Relaxed structures: P42/mnm MgF2(110) on Fm-3m CaF2(111)

4 cells of MgF2(110) on 6 of CaF2(111), with [1-10] along [1-21]; the film is strained by +2.5% and −4.9% in the plane and +1.5% along its normal. The learned potential PET-MAD placed the film on the substrate, for up to three pairs of terminations. DFT then relaxed up to 6 Å on each side of the interface, with the rest of the substrate held and the rest of the film rigid, and the same atoms of each slab alone.

The interface (36 Ca, 168 F and 48 Mg atoms), relaxed in r2SCAN+rVV10:
252
Lattice="0 6.6465 0 -11.5121 0 0 0 0 51.2" pbc="T T F"
F -11.508 0.002 6.733
F -7.67 0.002 6.733
F -3.833 0.002 6.733
F -9.589 3.325 6.733
F -5.752 3.325 6.733
F -1.914 3.325 6.733
Ca -9.591 1.106 7.542
Ca -5.754 1.106 7.542
Ca -1.917 1.106 7.542
Ca -11.51 4.429 7.542
Ca -7.673 4.429 7.542
Ca -3.835 4.429 7.542
F -11.508 2.216 8.332
F -7.67 2.216 8.332
F -3.833 2.216 8.332
F -9.589 5.539 8.332
F -5.752 5.539 8.332
F -1.914 5.539 8.332
F -9.593 1.107 9.875
F -5.756 1.107 9.875
F -1.918 1.107 9.875
F -7.674 4.431 9.875
F -3.837 4.431 9.875
F 0 4.431 9.875
Ca -7.678 2.215 10.659
Ca -3.841 2.215 10.659
Ca -0.004 2.215 10.659
Ca -9.597 5.538 10.659
Ca -5.76 5.538 10.659
Ca -1.922 5.538 10.659
F -9.593 3.322 11.447
F -5.756 3.322 11.447
F -1.919 3.322 11.447
F -7.675 6.645 11.447
F -3.837 6.645 11.447
F 0 6.645 11.447
F -7.675 2.216 13.018
F -3.837 2.216 13.018
F 0 2.216 13.018
F -9.593 5.539 13.018
F -5.756 5.539 13.018
F -1.919 5.539 13.018
Ca -7.675 0 13.802
Ca -3.837 0 13.802
Ca 0 0 13.802
Ca -9.593 3.323 13.802
Ca -5.756 3.323 13.802
Ca -1.919 3.323 13.802
F -9.593 1.108 14.585
F -5.756 1.108 14.585
F -1.919 1.108 14.585
F -7.675 4.431 14.585
F -3.837 4.431 14.585
F 0 4.431 14.585
F -7.675 0 16.151
F -3.837 0 16.151
F 0 0 16.151
F -9.593 3.323 16.151
F -5.756 3.323 16.151
F -1.919 3.323 16.151
Ca -9.593 1.108 16.935
Ca -5.756 1.108 16.935
Ca -1.919 1.108 16.935
Ca -7.675 4.431 16.935
Ca -3.837 4.431 16.935
Ca 0 4.431 16.935
F -7.675 2.216 17.718
F -3.837 2.216 17.718
F 0 2.216 17.718
F -9.593 5.539 17.718
F -5.756 5.539 17.718
F -1.919 5.539 17.718
F -9.571 1.136 19.292
F -5.783 1.138 19.29
F -1.915 1.146 19.274
F -11.493 4.399 19.276
F -7.676 4.4 19.285
F -3.858 4.396 19.274
Ca -7.676 2.198 20.089
Ca -3.836 2.192 20.055
Ca -0.005 2.194 20.056
Ca -9.616 5.554 20.056
Ca -5.733 5.554 20.055
Ca -1.921 5.589 20.074
F -3.853 6.622 20.742
F -1.922 3.394 20.832
F -11.496 6.618 20.764
F -7.674 6.58 20.822
F -9.565 3.352 20.91
F -5.789 3.352 20.908
F -3.799 2.059 22.356
F -0.05 2.066 22.354
F -1.927 5.908 22.432
F -9.647 5.778 22.495
F -5.693 5.782 22.49
F -7.682 1.952 22.571
Ca -9.684 3.376 23.149
Ca -5.67 3.374 23.146
Ca -1.925 3.388 23.076
Ca -7.669 6.454 23.16
Ca -3.782 0.034 23.446
Ca -0.054 0.032 23.415
F -7.673 4.248 23.594
F -3.778 4.394 23.566
F -0.069 4.397 23.551
F -1.941 1.658 24.54
F -10.231 1.769 24.632
F -5.155 1.761 24.633
F -1.949 5.646 25.286
F -10.544 5.78 25.367
F -4.862 5.769 25.365
F -7.704 6.026 25.397
F -3.378 3.469 26.4
F -0.516 3.472 26.392
F -9.115 3.584 26.372
F -6.287 3.58 26.375
Mg -1.946 2.099 26.511
Mg -10.564 2.178 26.54
Mg -4.84 2.174 26.543
Mg -3.385 5.47 26.598
Mg -0.509 5.477 26.594
Mg -9.138 5.644 26.646
Mg -6.269 5.639 26.644
F -3.417 0.846 26.722
F -0.475 0.851 26.724
Mg -7.703 2.328 26.821
F -9.076 0.981 26.892
F -6.33 0.978 26.886
F -10.583 5.445 27.945
F -4.824 5.446 27.945
F -1.947 5.436 27.927
F -7.703 5.427 27.955
F -1.948 2.313 28.55
F -10.572 2.371 28.572
F -4.835 2.366 28.573
F -7.703 2.455 28.693
F -9.14 0.297 29.872
F -6.267 0.296 29.872
F -3.387 0.29 29.875
F -0.508 0.291 29.876
Mg -9.163 2.303 29.946
Mg -6.245 2.303 29.947
Mg -3.381 2.293 29.89
Mg -0.514 2.294 29.89
Mg -10.586 5.602 29.922
Mg -7.704 5.598 29.935
Mg -4.821 5.602 29.923
Mg -1.947 5.599 29.913
F -9.151 4.292 29.993
F -6.255 4.292 29.993
F -3.382 4.279 29.962
F -0.513 4.279 29.964
F -10.582 2.28 31.241
F -7.704 2.28 31.241
F -4.826 2.28 31.241
F -1.948 2.28 31.241
F -10.582 5.606 31.905
F -7.704 5.606 31.905
F -4.826 5.606 31.905
F -1.948 5.606 31.905
F -9.143 0.955 33.219
F -6.265 0.955 33.219
F -3.387 0.955 33.219
F -0.509 0.955 33.219
Mg -10.582 2.281 33.219
Mg -7.704 2.281 33.219
Mg -4.825 2.281 33.219
Mg -1.947 2.281 33.219
F -9.143 3.607 33.219
F -6.264 3.607 33.219
F -3.386 3.607 33.219
F -0.508 3.607 33.219
Mg -9.143 5.604 33.219
Mg -6.265 5.604 33.219
Mg -3.387 5.604 33.219
Mg -0.509 5.604 33.219
F -10.582 5.604 34.532
F -7.704 5.604 34.532
F -4.826 5.604 34.532
F -1.948 5.604 34.532
F -10.582 2.282 35.197
F -7.704 2.282 35.197
F -4.826 2.282 35.197
F -1.948 2.282 35.197
F -9.143 0.284 36.511
F -6.264 0.284 36.511
F -3.386 0.284 36.511
F -0.508 0.284 36.511
Mg -9.143 2.281 36.511
Mg -6.265 2.281 36.511
Mg -3.387 2.281 36.511
Mg -0.509 2.281 36.511
F -9.143 4.278 36.51
F -6.265 4.278 36.51
F -3.387 4.278 36.51
F -0.509 4.278 36.51
Mg -10.582 5.604 36.51
Mg -7.704 5.604 36.51
Mg -4.825 5.604 36.51
Mg -1.947 5.604 36.51
F -10.582 2.28 37.824
F -7.704 2.28 37.824
F -4.826 2.28 37.824
F -1.948 2.28 37.824
F -10.582 5.606 38.489
F -7.704 5.606 38.489
F -4.826 5.606 38.489
F -1.948 5.606 38.489
F -9.145 0.949 39.815
F -6.266 0.949 39.815
F -3.389 0.949 39.815
F -0.51 0.949 39.815
F -9.145 3.613 39.818
F -6.266 3.613 39.818
F -3.388 3.613 39.818
F -0.51 3.613 39.818
Mg -9.143 5.606 39.773
Mg -6.265 5.606 39.773
Mg -3.387 5.606 39.773
Mg -0.509 5.606 39.773
Mg -10.583 2.281 39.855
Mg -7.705 2.281 39.855
Mg -4.827 2.281 39.855
Mg -1.949 2.281 39.855
F -10.582 5.61 41.098
F -7.704 5.61 41.098
F -4.826 5.61 41.098
F -1.948 5.61 41.098
F -10.58 2.278 41.844
F -7.702 2.278 41.844
F -4.824 2.278 41.844
F -1.946 2.278 41.844
Mg -10.583 5.606 43.01
Mg -7.705 5.606 43.01
Mg -4.827 5.606 43.01
Mg -1.949 5.606 43.01
F -9.145 0.223 43.235
F -6.266 0.223 43.235
F -3.388 0.223 43.235
F -0.51 0.223 43.235
F -9.145 4.34 43.226
F -6.267 4.34 43.226
F -3.389 4.34 43.226
F -0.511 4.34 43.226
Mg -9.141 2.281 43.264
Mg -6.263 2.281 43.264
Mg -3.385 2.281 43.264
Mg -0.507 2.281 43.264
F -10.58 2.286 44.461
F -7.702 2.286 44.461
F -4.824 2.286 44.461
F -1.946 2.286 44.461

The strained slab of P42/mnm MgF2(110) alone (96 F and 48 Mg atoms), relaxed in r2SCAN+rVV10:
144
Lattice="0 6.6465 0 -11.5121 0 0 0 0 33.6" pbc="T T F"
F -10.583 5.603 7.207
F -7.705 5.603 7.207
F -4.827 5.603 7.207
F -1.949 5.603 7.207
F -9.144 1.012 8.446
F -6.266 1.012 8.446
F -3.388 1.012 8.445
F -0.51 1.012 8.446
F -9.144 3.54 8.439
F -6.266 3.54 8.439
F -3.388 3.54 8.439
F -0.51 3.54 8.439
Mg -9.144 5.6 8.39
Mg -6.266 5.6 8.39
Mg -3.388 5.6 8.39
Mg -0.51 5.6 8.39
Mg -10.583 2.277 8.646
Mg -7.705 2.277 8.646
Mg -4.827 2.277 8.646
Mg -1.949 2.277 8.646
F -10.583 5.598 9.823
F -7.705 5.598 9.823
F -4.827 5.598 9.823
F -1.949 5.598 9.823
F -10.583 2.279 10.565
F -7.705 2.279 10.565
F -4.827 2.279 10.565
F -1.949 2.279 10.565
F -9.144 0.287 11.846
F -6.266 0.287 11.846
F -3.388 0.287 11.846
F -0.51 0.287 11.846
F -3.388 4.268 11.85
Mg -10.583 5.6 11.807
Mg -7.705 5.6 11.807
Mg -4.827 5.6 11.806
Mg -1.949 5.6 11.806
Mg -9.144 2.277 11.887
Mg -6.266 2.277 11.887
Mg -3.388 2.277 11.887
Mg -0.51 2.277 11.887
F -9.144 4.268 11.85
F -6.266 4.268 11.85
F -0.51 4.268 11.85
F -10.583 2.276 13.175
F -7.705 2.276 13.175
F -4.827 2.276 13.175
F -1.949 2.276 13.175
F -10.583 5.601 13.84
F -7.705 5.601 13.84
F -4.827 5.601 13.84
F -1.949 5.601 13.84
F -9.144 0.95 15.153
F -6.266 0.95 15.153
F -3.388 0.95 15.153
F -0.51 0.95 15.153
Mg -10.582 2.277 15.153
Mg -7.704 2.277 15.153
Mg -4.826 2.277 15.153
Mg -1.948 2.277 15.153
F -9.143 3.603 15.153
F -6.266 3.603 15.153
F -3.388 3.603 15.153
F -0.509 3.603 15.153
Mg -9.144 5.6 15.153
Mg -6.266 5.6 15.153
Mg -3.388 5.6 15.153
Mg -0.51 5.6 15.153
F -10.583 5.599 16.467
F -7.705 5.599 16.467
F -4.827 5.599 16.467
F -1.949 5.599 16.467
F -10.583 2.278 17.131
F -7.705 2.278 17.131
F -4.827 2.278 17.131
F -1.949 2.278 17.131
F -9.143 0.28 18.445
F -6.266 0.28 18.445
F -3.388 0.28 18.445
F -0.509 0.28 18.445
Mg -9.144 2.277 18.445
Mg -6.266 2.277 18.445
Mg -3.388 2.277 18.445
Mg -0.51 2.277 18.445
F -9.144 4.274 18.445
F -6.266 4.274 18.445
F -3.388 4.274 18.445
F -0.51 4.274 18.445
Mg -10.582 5.6 18.445
Mg -7.704 5.6 18.445
Mg -4.826 5.6 18.445
Mg -1.948 5.6 18.445
F -10.583 2.276 19.759
F -7.705 2.276 19.759
F -4.827 2.276 19.759
F -1.949 2.276 19.759
F -10.583 5.601 20.423
F -7.705 5.601 20.423
F -4.827 5.601 20.423
F -1.949 5.601 20.423
F -9.146 0.945 21.75
F -6.267 0.945 21.75
F -3.389 0.945 21.75
F -0.511 0.945 21.75
Mg -9.144 5.601 21.708
Mg -6.266 5.601 21.708
Mg -3.388 5.601 21.708
Mg -0.51 5.601 21.708
Mg -10.584 2.277 21.789
Mg -7.706 2.277 21.789
Mg -4.828 2.277 21.789
Mg -1.95 2.277 21.789
F -9.146 3.609 21.752
F -6.267 3.609 21.752
F -3.389 3.609 21.752
F -0.511 3.609 21.752
F -10.583 5.606 23.032
F -7.705 5.606 23.032
F -4.827 5.606 23.032
F -1.949 5.606 23.032
F -10.581 2.274 23.778
F -7.703 2.274 23.778
F -4.825 2.274 23.778
F -1.947 2.274 23.778
Mg -10.584 5.601 24.944
Mg -7.706 5.601 24.944
Mg -4.828 5.601 24.944
Mg -1.95 5.601 24.944
F -9.146 0.219 25.169
F -6.267 0.219 25.169
F -3.389 0.219 25.169
F -0.511 0.219 25.169
Mg -9.142 2.277 25.198
Mg -6.264 2.277 25.198
Mg -3.386 2.277 25.198
Mg -0.508 2.277 25.198
F -9.146 4.336 25.161
F -6.268 4.336 25.161
F -3.39 4.336 25.161
F -0.512 4.336 25.161
F -10.581 2.282 26.396
F -7.703 2.282 26.396
F -4.825 2.282 26.396
F -1.947 2.282 26.396
